Relaxed structures: Im-3m V(110) on F-43m ZnS(110)

6 cells of V(110) on 2 of ZnS(110), with [1-1-1] along [001]; the film is strained by +4.1% and +4.1% in the plane and −6.6% along its normal. The learned potential PET-MAD placed the film on the substrate, for up to three pairs of terminations. DFT then relaxed up to 6 Å on each side of the interface, with the rest of the substrate held and the rest of the film rigid, and the same atoms of each slab alone.

The interface (S20V36Zn20), relaxed in r2SCAN+rVV10:
76
Lattice="0 5.3705 0 -7.595 0 0 0 0 43.2" pbc="T T F"
S -3.799 4.121 7.114
S -0.002 4.121 7.114
Zn -5.699 3.067 7.679
Zn -1.902 3.067 7.679
Zn -7.593 5.366 9.054
Zn -3.796 5.366 9.054
S -5.695 1.343 9.156
S -1.898 1.343 9.156
S -7.594 4.047 11.013
S -3.796 4.047 11.013
Zn -5.695 2.696 11.062
Zn -1.898 2.696 11.062
Zn -3.798 0 12.933
Zn 0 0 12.933
S -5.696 1.343 12.933
S -1.899 1.343 12.933
Zn -5.696 2.685 14.832
Zn -1.899 2.685 14.832
S -3.798 4.028 14.832
S 0 4.028 14.832
Zn -3.798 0 16.73
Zn 0 0 16.73
S -5.696 1.343 16.73
S -1.899 1.343 16.73
Zn -5.696 2.685 18.629
Zn -1.899 2.685 18.629
S -3.798 4.028 18.629
S 0 4.028 18.629
Zn -7.553 0.04 20.5
S -1.911 1.3 20.509
Zn -3.826 5.359 20.524
S -5.67 1.373 20.561
Zn -1.983 2.721 22.301
S -7.576 3.908 22.251
S -3.83 4.118 22.47
Zn -5.652 2.618 22.569
Zn -0.163 4.579 24.389
Zn -2.827 4.927 24.433
S -5.735 1.39 24.583
S -2.243 2.039 24.566
V -4.005 1.733 26.203
V -1.453 0.701 26.33
V -1.467 3.456 26.31
V -6.527 2.772 26.364
V -6.507 5.36 26.383
V -4.088 4.404 26.645
V -5.263 0.858 28.322
V -0.211 1.74 28.289
V -2.74 2.617 28.28
V -0.223 4.41 28.33
V -2.727 5.303 28.318
V -5.305 3.514 28.372
V -1.476 0.826 30.278
V -3.991 1.733 30.309
V -6.535 2.637 30.282
V -1.473 3.51 30.308
V -3.999 4.42 30.329
V -6.556 5.331 30.325
V -5.27 0.845 32.255
V -0.206 1.74 32.255
V -2.738 2.635 32.255
V -5.27 3.53 32.255
V -0.206 4.425 32.255
V -2.738 5.32 32.255
V -1.476 0.838 34.272
V -4.007 1.733 34.272
V -6.539 2.628 34.272
V -1.476 3.523 34.272
V -4.007 4.418 34.272
V -6.539 5.313 34.272
V -5.275 0.831 36.099
V -0.211 1.726 36.099
V -2.743 2.621 36.099
V -5.275 3.516 36.099
V -0.211 4.411 36.099
V -2.743 5.306 36.099

The strained slab of Im-3m V(110) alone (V36), relaxed in r2SCAN+rVV10:
36
Lattice="0 5.3705 0 -7.595 0 0 0 0 23.04" pbc="T T F"
V -1.478 0.825 6.718
V -4.01 1.721 6.718
V -6.542 2.616 6.718
V -1.478 3.511 6.718
V -4.01 4.406 6.718
V -6.542 5.301 6.718
V -5.273 0.826 8.55
V -0.21 1.721 8.55
V -2.742 2.616 8.55
V -5.273 3.511 8.55
V -0.21 4.406 8.55
V -2.742 5.301 8.55
V -1.474 0.828 10.553
V -4.006 1.723 10.553
V -6.537 2.618 10.553
V -1.474 3.513 10.553
V -4.006 4.409 10.553
V -6.537 5.304 10.553
V -5.273 0.828 12.495
V -0.21 1.723 12.495
V -2.741 2.618 12.495
V -5.273 3.514 12.495
V -0.21 4.409 12.495
V -2.741 5.304 12.495
V -1.479 0.821 14.512
V -4.011 1.716 14.512
V -6.542 2.611 14.512
V -1.479 3.506 14.512
V -4.011 4.402 14.512
V -6.542 5.297 14.512
V -5.278 0.814 16.338
V -0.215 1.709 16.338
V -2.746 2.604 16.338
V -5.278 3.499 16.338
V -0.215 4.394 16.338
V -2.746 5.29 16.338
